Relaxed surfaces of CdAlSbTe (Pmn21)

Miller indices refer to the conventional cell with roughly a = 4.5 Å, b = 9.0 Å, c = 6.4 Å. A slab's termination, or an adsorbate's site, needn't be the most stable one. Unless it was free, the lattice is the bulk crystal's, which may come from another functional.

A (010) slab (4 Al, 4 Cd, 4 Sb and 4 Te atoms), relaxed in r2SCAN+rVV10:
16
Lattice="4.4597 0 0 0 6.3908 0 0 0 30.0932" pbc="T T F"
Te 0 1.337 7.113
Cd 2.23 2.848 7.904
Al 0 0.118 9.458
Sb 2.23 5.016 9.601
Sb 0 1.795 11.552
Al 2.23 3.297 11.644
Cd 0 0.035 13.691
Te 2.23 4.666 13.912
Te 0 1.47 16.181
Cd 2.23 3.23 16.402
Al 0 0.102 18.45
Sb 2.23 4.991 18.541
Sb 0 1.82 20.493
Al 2.23 3.313 20.635
Cd 0 6.044 22.189
Te 2.23 4.533 22.98

A (010) slab (6 Al, 6 Cd, 6 Sb and 6 Te atoms), relaxed in r2SCAN+rVV10 with the first 8 atoms held:
24
Lattice="4.4597 0 0 0 6.3908 0 0 0 39.113" pbc="T T F"
Te 0 1.409 16.21
Cd 2.23 3.175 16.389
Al 0 0.038 18.506
Sb 2.23 4.933 18.544
Sb 0 1.738 20.569
Al 2.23 3.233 20.607
Cd 0 6.37 22.724
Te 2.23 4.604 22.903
Te 0 1.292 7.128
Cd 2.23 2.806 7.911
Al 0 0.07 9.47
Sb 2.23 4.968 9.613
Sb 0 1.747 11.564
Al 2.23 3.248 11.654
Cd 0 6.385 13.711
Te 2.23 4.623 13.917
Te 0 1.428 25.196
Cd 2.23 3.189 25.402
Al 0 0.053 27.459
Sb 2.23 4.943 27.549
Sb 0 1.773 29.5
Al 2.23 3.265 29.643
Cd 0 6.001 31.202
Te 2.23 4.487 31.986
